Relaxed structures from a DFT study of the ligand transfer O* + SF4 → O-SF3* + F*, which hands F to a top Ti atom (originally bonded to 5 O) on bare anatase TiO2(101)

They can include metastable forms and reference structures, such as a clean host or a free molecule. Learned potentials proposed many of the starting structures, and made any amorphous part.

A slab (F4O128STi64), relaxed in r2SCAN+rVV10 with the first 48 atoms held:
197
Lattice="12.7285 0 0 -3.7716 12.1569 0 0 0 30" pbc="T T F"
O 11.499 0.903 6
O 6.255 2.423 6
O 1.01 3.942 6
O 8.494 5.462 6
O 3.249 6.982 6
O -1.995 8.501 6
O 5.488 10.021 6
O 0.244 11.54 6
O 8.688 0.63 6.66
O 3.443 2.15 6.66
O 10.927 3.67 6.66
O 5.682 5.189 6.66
O 0.438 6.709 6.66
O 7.922 8.229 6.66
O 2.677 9.748 6.66
O -2.568 11.268 6.66
Ti 2.732 0.33 6.878
Ti 10.216 1.849 6.878
Ti 4.971 3.369 6.878
Ti -0.273 4.889 6.878
Ti 7.211 6.408 6.878
Ti 1.966 7.928 6.878
Ti 9.45 9.448 6.878
Ti 4.205 10.967 6.878
Ti 12.449 0.203 7.408
O 1.151 1.494 7.402
Ti 7.205 1.722 7.408
O 8.635 3.014 7.402
Ti 1.96 3.242 7.408
O 3.39 4.533 7.402
Ti 9.444 4.762 7.408
O -1.854 6.053 7.402
Ti 4.199 6.281 7.408
O 5.63 7.573 7.402
Ti -1.045 7.801 7.408
O 0.385 9.092 7.402
Ti 6.439 9.32 7.408
O 7.869 10.612 7.402
Ti 1.194 10.84 7.408
O 2.624 12.132 7.402
O 10.98 1.286 8.378
O 5.735 2.806 8.378
O 0.491 4.326 8.378
O 7.974 5.845 8.378
O 2.73 7.365 8.378
O -2.515 8.884 8.378
O 4.969 10.404 8.378
O -0.276 11.924 8.378
O 2.303 2.99 9.447
O 9.788 4.508 9.449
O 4.541 6.029 9.45
O -0.698 7.549 9.449
O 6.782 9.071 9.449
O -3.708 12.107 9.447
O 7.549 1.467 9.451
O 1.543 10.584 9.467
Ti 11.386 0.986 10.322
Ti 6.138 2.502 10.322
Ti 0.898 4.026 10.321
Ti 8.377 5.543 10.321
Ti 3.135 7.069 10.321
Ti -2.103 8.591 10.321
Ti 5.363 10.11 10.31
Ti 0.158 11.605 10.316
O 4.702 1.22 10.382
O -0.548 2.746 10.379
O 6.938 4.262 10.38
O 1.694 5.784 10.381
O 9.178 7.304 10.378
O 3.935 8.823 10.388
O -1.306 10.341 10.382
O 6.171 11.861 10.381
O 2.373 0.594 10.922
O 9.857 2.112 10.934
O 4.613 3.63 10.927
O -0.631 5.153 10.931
O 6.853 6.672 10.923
O 1.611 8.19 10.941
O 9.095 9.712 10.927
O 3.85 11.228 10.94
Ti 8.43 0.824 10.992
Ti 3.182 2.329 10.984
Ti 10.67 3.861 10.985
Ti 5.423 5.375 10.985
Ti 0.18 6.898 10.987
Ti 7.676 8.415 10.975
Ti -2.815 11.466 10.984
Ti 2.43 9.928 11.058
O 12.242 0.358 11.842
O 6.995 1.874 11.846
O 1.749 3.394 11.842
O 9.234 4.918 11.844
O 3.992 6.443 11.848
O -1.252 7.955 11.844
O 6.221 9.472 11.845
O 0.986 10.995 11.86
O 3.523 2.088 12.949
O 5.765 5.135 12.947
O 7.999 8.169 12.946
O 8.767 0.565 12.96
O 11.008 3.613 12.953
O 0.525 6.65 12.957
O 2.767 9.683 13.001
O -2.484 11.212 12.951
Ti 12.581 0.104 13.808
Ti 7.328 1.618 13.814
Ti 2.093 3.144 13.807
Ti 9.567 4.657 13.81
Ti 4.322 6.194 13.803
Ti -0.9 7.718 13.811
Ti 6.531 9.244 13.757
Ti 1.372 10.713 13.816
O 5.912 0.326 13.879
O 0.661 1.854 13.87
O 8.145 3.372 13.863
O 2.896 4.898 13.863
O 10.384 6.416 13.866
O 5.144 7.932 13.906
O -0.094 9.452 13.875
O 7.372 10.974 13.864
O 11.066 1.225 14.41
O 5.819 2.737 14.406
O 0.575 4.26 14.418
O 8.062 5.782 14.424
Ti 8.885 7.532 14.439
O -2.423 8.825 14.405
O -0.192 11.862 14.415
Ti 4.372 1.444 14.472
Ti -0.864 2.98 14.474
Ti 6.614 4.492 14.463
Ti 1.373 6.015 14.481
O 2.821 7.295 14.456
O 5.06 10.338 14.455
Ti -1.616 10.593 14.473
Ti 5.854 12.106 14.486
Ti 3.645 9.029 14.671
O 2.97 2.496 15.341
O 10.446 4.013 15.347
O 5.201 5.523 15.337
O 7.45 8.591 15.335
O -3.044 11.611 15.344
O 8.209 0.98 15.357
O -0.035 7.065 15.351
O 2.189 10.102 15.392
O 4.779 1.16 16.419
O -0.473 2.684 16.424
O 7.007 4.193 16.405
O 1.745 5.704 16.428
O 9.264 7.279 16.417
O -1.228 10.283 16.422
O 6.277 11.85 16.426
O 3.997 8.772 16.526
Ti 7.648 8.379 17.224
Ti 8.543 0.724 17.399
O 1.872 0.959 17.374
Ti 3.308 2.236 17.383
O 9.356 2.487 17.402
Ti 10.771 3.75 17.39
O 4.105 3.988 17.377
Ti 5.515 5.3 17.355
O -1.167 5.539 17.361
Ti 0.316 6.824 17.393
O 6.341 7.042 17.357
O 1.107 8.545 17.417
Ti 2.58 9.823 17.403
O 8.603 10.076 17.398
Ti -2.703 11.356 17.387
O 3.361 11.591 17.421
Ti 5.534 0.59 17.921
Ti 0.3 2.125 17.921
Ti 7.756 3.646 17.91
Ti 2.52 5.142 17.925
Ti 10.063 6.666 17.855
Ti -0.458 9.736 17.923
Ti 7.032 11.272 17.922
O 6.301 9.459 18.044
O 7.065 1.825 18.138
O 9.295 4.877 18.143
O 4.028 6.356 18.113
O -1.198 7.899 18.148
O 1.048 10.945 18.134
O 12.33 0.308 18.162
O 1.825 3.326 18.159
Ti 4.784 8.156 18.307
O 9.504 0.032 18.805
O 4.254 1.544 18.795
O 11.737 3.082 18.793
O 6.488 4.614 18.778
O 1.23 6.093 18.8
O 8.657 7.592 18.827
O -1.753 10.665 18.8
O 3.416 9.175 18.893
F 5.5 7.77 19.936
S 7.919 6.999 20.389
F 9.389 6.532 20.758
F 7.994 8.478 20.872
F 7.458 6.567 21.9

A slab (F4O128STi64), relaxed in r2SCAN+rVV10 with the first 48 atoms held:
197
Lattice="12.7285 0 0 -3.7716 12.1569 0 0 0 30" pbc="T T F"
O 11.499 0.903 6
O 6.255 2.423 6
O 1.01 3.942 6
O 8.494 5.462 6
O 3.249 6.982 6
O -1.995 8.501 6
O 5.488 10.021 6
O 0.244 11.54 6
O 8.688 0.63 6.66
O 3.443 2.15 6.66
O 10.927 3.67 6.66
O 5.682 5.189 6.66
O 0.438 6.709 6.66
O 7.922 8.229 6.66
O 2.677 9.748 6.66
O -2.568 11.268 6.66
Ti 2.732 0.33 6.878
Ti 10.216 1.849 6.878
Ti 4.971 3.369 6.878
Ti -0.273 4.889 6.878
Ti 7.211 6.408 6.878
Ti 1.966 7.928 6.878
Ti 9.45 9.448 6.878
Ti 4.205 10.967 6.878
Ti 12.449 0.203 7.408
O 1.151 1.494 7.402
Ti 7.205 1.722 7.408
O 8.635 3.014 7.402
Ti 1.96 3.242 7.408
O 3.39 4.533 7.402
Ti 9.444 4.762 7.408
O -1.854 6.053 7.402
Ti 4.199 6.281 7.408
O 5.63 7.573 7.402
Ti -1.045 7.801 7.408
O 0.385 9.092 7.402
Ti 6.439 9.32 7.408
O 7.869 10.612 7.402
Ti 1.194 10.84 7.408
O 2.624 12.132 7.402
O 10.98 1.286 8.378
O 5.735 2.806 8.378
O 0.491 4.326 8.378
O 7.974 5.845 8.378
O 2.73 7.365 8.378
O -2.515 8.884 8.378
O 4.969 10.404 8.378
O -0.276 11.924 8.378
O 2.303 2.989 9.447
O 9.788 4.509 9.448
O -0.699 7.55 9.449
O -3.707 12.107 9.447
O 7.548 1.467 9.452
O 4.539 6.029 9.452
O 6.781 9.072 9.45
O 1.545 10.585 9.464
Ti 11.386 0.988 10.321
Ti 6.14 2.504 10.322
Ti 0.896 4.027 10.321
Ti 8.377 5.547 10.321
Ti 3.136 7.066 10.322
Ti -2.108 8.588 10.321
Ti 5.375 10.108 10.322
Ti 0.144 11.614 10.309
O 4.701 1.219 10.382
O -0.549 2.747 10.378
O 6.935 4.264 10.38
O 1.694 5.785 10.38
O 9.177 7.304 10.381
O 3.933 8.825 10.384
O -1.307 10.342 10.381
O 6.171 11.863 10.382
O 2.374 0.592 10.923
O 9.857 2.113 10.932
O 4.611 3.631 10.927
O -0.631 5.154 10.934
O 6.851 6.673 10.924
O 1.61 8.193 10.938
O 9.093 9.712 10.926
O 3.849 11.229 10.945
Ti 8.429 0.822 10.993
Ti 3.182 2.334 10.985
Ti 10.667 3.86 10.988
Ti 5.425 5.376 10.99
Ti 0.18 6.899 10.988
Ti 7.667 8.418 10.987
Ti 2.435 9.926 11.033
Ti -2.821 11.462 10.987
O 12.242 0.36 11.841
O 6.993 1.876 11.845
O 1.75 3.395 11.84
O 9.23 4.915 11.842
O -1.252 7.958 11.843
O 6.221 9.471 11.848
O 3.991 6.45 11.851
O 0.985 10.989 11.855
O 5.759 5.135 12.948
O 7.997 8.17 12.946
O 8.765 0.569 12.962
O 3.52 2.088 12.95
O 11.003 3.611 12.953
O 0.531 6.661 12.953
O 2.768 9.679 13.009
O -2.487 11.209 12.952
Ti 12.581 0.113 13.807
Ti 7.325 1.622 13.816
Ti 2.087 3.146 13.806
Ti 9.57 4.666 13.808
Ti 4.319 6.19 13.809
Ti -0.917 7.711 13.807
Ti 6.567 9.238 13.804
Ti 1.336 10.733 13.774
O 5.899 0.329 13.867
O 0.659 1.858 13.866
O 8.144 3.37 13.866
O 2.894 4.902 13.861
O 10.382 6.414 13.856
O 5.135 7.94 13.915
O -0.098 9.453 13.881
O 7.371 10.98 13.864
O 11.064 1.23 14.413
O 5.815 2.74 14.408
O 0.57 4.263 14.402
O 8.057 5.783 14.408
O -2.428 8.823 14.407
O -0.196 11.861 14.421
Ti 4.368 1.452 14.476
Ti -0.87 2.985 14.48
Ti 6.619 4.492 14.465
Ti 1.367 6.018 14.479
O 2.823 7.299 14.483
Ti 8.863 7.537 14.464
O 5.061 10.341 14.462
Ti -1.63 10.587 14.482
Ti 5.851 12.107 14.488
Ti 3.656 9.036 14.621
O 2.963 2.498 15.342
O 10.449 4.024 15.348
O 5.204 5.526 15.336
O -0.055 7.046 15.342
O 7.46 8.588 15.334
O -3.043 11.625 15.342
O 8.192 0.972 15.357
O 2.183 10.129 15.381
O 4.783 1.175 16.423
O -0.468 2.696 16.425
O 7.016 4.206 16.405
O 1.72 5.681 16.419
O 9.254 7.249 16.408
O -1.253 10.276 16.43
O 6.268 11.86 16.424
O 3.974 8.836 16.563
Ti 7.787 8.375 17.348
O 1.059 8.57 17.322
Ti 2.478 9.872 17.265
Ti 8.544 0.741 17.401
O 1.872 0.97 17.372
Ti 3.301 2.242 17.389
O 9.349 2.49 17.393
Ti 10.778 3.777 17.391
O 4.102 3.983 17.365
Ti 5.504 5.277 17.354
O -1.144 5.525 17.399
Ti 0.277 6.816 17.379
O 6.305 7.075 17.37
O 8.606 10.096 17.375
Ti -2.696 11.383 17.392
O 3.349 11.584 17.448
Ti 5.536 0.61 17.928
Ti 0.289 2.136 17.931
Ti 7.762 3.66 17.918
Ti 2.511 5.155 17.915
Ti 9.993 6.694 17.925
Ti -0.487 9.721 17.935
Ti 7.022 11.275 17.919
O 7.062 1.832 18.143
O 9.292 4.873 18.142
O 4.025 6.352 18.068
O 6.306 9.479 18.054
O 1.03 10.956 18.099
O 12.326 0.317 18.159
O 1.822 3.336 18.168
O -1.196 7.9 18.159
Ti 4.904 8.122 18.168
O 9.502 0.044 18.804
O 4.246 1.548 18.802
O 11.727 3.079 18.8
O 6.464 4.605 18.771
O 1.267 6.165 18.794
O 8.704 7.655 18.77
O -1.762 10.689 18.806
O 3.228 9.05 18.918
F 5.274 7.893 19.916
F 1.264 9.07 20.179
S 2.738 8.582 20.513
F 3.346 9.928 21.035
F 2.189 8.324 22.071
